Relaxed structures: Fm-3m Ir2P(111) on Fm-3m Cu(111)

4 cells of Ir2P(111) on 9 of Cu(111), with [01-1] along [10-1]; the film is strained by −3.2% and −3.2% in the plane and +5.1% along its normal. The learned potential PET-MAD placed the film on the substrate, for up to three pairs of terminations. DFT then relaxed up to 6 Å on each side of the interface, with the rest of the substrate held and the rest of the film rigid, and the same atoms of each slab alone.

The interface (54 Cu, 32 Ir and 16 P atoms), relaxed in r2SCAN+rVV10:
102
Lattice="7.5718 0 0 -3.7859 6.5574 0 0 0 38.4" pbc="T T F"
Cu 1.262 0.724 7.206
Cu 3.786 0.724 7.206
Cu 6.31 0.724 7.206
Cu 0.001 2.909 7.206
Cu 2.524 2.909 7.206
Cu 5.048 2.909 7.206
Cu -1.261 5.095 7.206
Cu 1.262 5.095 7.206
Cu 3.786 5.095 7.206
Cu 0 1.452 9.233
Cu 2.524 1.452 9.233
Cu 5.048 1.452 9.233
Cu -1.262 3.638 9.233
Cu 1.262 3.638 9.233
Cu 3.786 3.638 9.233
Cu -2.524 5.824 9.233
Cu 0 5.824 9.233
Cu 2.524 5.824 9.233
Cu 0.005 0.002 11.266
Cu 2.529 0.002 11.266
Cu 5.053 0.002 11.266
Cu -1.257 2.188 11.266
Cu 1.267 2.188 11.266
Cu 3.791 2.188 11.266
Cu -2.519 4.374 11.266
Cu 0.005 4.374 11.266
Cu 2.529 4.374 11.266
Cu 1.281 0.722 13.318
Cu 3.782 0.724 13.322
Cu 6.313 0.716 13.307
Cu 0.013 2.915 13.287
Cu 2.532 2.909 13.328
Cu 5.041 2.914 13.294
Cu -1.257 5.121 13.309
Cu 1.269 5.104 13.335
Cu 3.792 5.103 13.346
Cu 0.022 1.437 15.29
Cu 5.024 1.442 15.318
Cu -1.269 3.674 15.257
Cu 2.535 1.439 15.435
Cu 1.277 3.642 15.358
Cu 3.767 3.637 15.399
Cu -2.511 5.85 15.43
Cu 2.52 5.816 15.434
Cu -0.006 5.855 15.415
Cu -1.247 2.218 17.154
Cu -0.033 4.334 17.304
Cu 1.212 2.173 17.363
Cu -2.497 4.33 17.358
Cu -0.026 0.057 17.466
Cu 5.062 0.053 17.504
Cu 3.846 2.173 17.467
Cu 2.492 4.339 17.655
Cu -1.276 6.505 17.758
Ir 6.142 1.873 19.526
Ir 2.396 1.975 19.548
Ir 0.545 5.214 19.537
Ir 4.233 5.205 19.542
P 0.481 3.015 20.411
P 4.287 3.016 20.441
P -1.396 6.305 20.353
P 2.386 6.3 20.48
Ir -1.394 4.12 21.215
Ir 0.512 0.837 21.253
Ir 4.258 0.827 21.28
Ir 2.382 4.106 21.285
Ir 0.475 3.017 22.912
Ir 4.299 3.024 22.912
Ir -1.406 6.282 22.915
Ir 2.394 6.307 22.918
P 0.498 0.834 23.797
P 4.275 0.832 23.789
P -1.398 4.113 23.808
P 2.386 4.108 23.782
Ir 2.39 1.928 24.61
Ir 6.171 1.921 24.625
Ir 0.503 5.204 24.615
Ir 4.274 5.202 24.62
Ir 0.491 0.834 26.292
Ir 4.277 0.834 26.292
Ir -1.402 4.112 26.292
Ir 2.384 4.112 26.292
P 2.384 1.927 27.142
P 6.17 1.927 27.142
P 0.491 5.206 27.142
P 4.277 5.206 27.142
Ir 0.493 3.02 28.004
Ir 4.278 3.02 28.004
Ir -1.4 6.299 28.004
Ir 2.386 6.299 28.004
Ir 2.387 1.928 29.614
Ir 6.173 1.928 29.614
Ir 0.494 5.207 29.614
Ir 4.28 5.207 29.614
P 0.496 3.021 30.564
P 4.282 3.021 30.564
P -1.397 6.3 30.564
P 2.389 6.3 30.564
Ir 0.496 0.835 31.302
Ir 4.282 0.835 31.302
Ir -1.397 4.113 31.302
Ir 2.389 4.113 31.302

The strained slab of Fm-3m Ir2P(111) alone (32 Ir and 16 P atoms), relaxed in r2SCAN+rVV10:
48
Lattice="7.5718 0 0 -3.7859 6.5574 0 0 0 25.6" pbc="T T F"
Ir 2.378 1.925 6.969
Ir 6.164 1.925 6.969
Ir 0.486 5.203 6.969
Ir 4.271 5.203 6.969
P 0.487 3.017 7.758
P 4.273 3.017 7.758
P -1.406 6.295 7.758
P 2.38 6.295 7.758
Ir 0.487 0.831 8.603
Ir 4.273 0.831 8.603
Ir -1.406 4.109 8.603
Ir 2.38 4.109 8.603
Ir 0.488 3.016 10.244
Ir 4.274 3.016 10.244
Ir -1.405 6.295 10.244
Ir 2.381 6.295 10.244
P 0.488 0.831 11.133
P 4.274 0.831 11.133
P -1.405 4.109 11.133
P 2.381 4.109 11.133
Ir 2.383 1.922 11.951
Ir 6.169 1.922 11.951
Ir 0.49 5.201 11.951
Ir 4.276 5.201 11.951
Ir 0.486 0.831 13.626
Ir 4.272 0.831 13.626
Ir -1.407 4.11 13.626
Ir 2.379 4.11 13.626
P 2.379 1.925 14.476
P 6.165 1.925 14.476
P 0.486 5.204 14.476
P 4.272 5.204 14.476
Ir 0.487 3.018 15.338
Ir 4.273 3.018 15.338
Ir -1.405 6.296 15.338
Ir 2.38 6.296 15.338
Ir 2.382 1.926 16.949
Ir 6.168 1.926 16.949
Ir 0.489 5.205 16.949
Ir 4.275 5.205 16.949
P 0.491 3.019 17.898
P 4.277 3.019 17.898
P -1.402 6.297 17.898
P 2.383 6.297 17.898
Ir 0.491 0.832 18.637
Ir 4.277 0.832 18.637
Ir -1.402 4.111 18.637
Ir 2.384 4.111 18.637
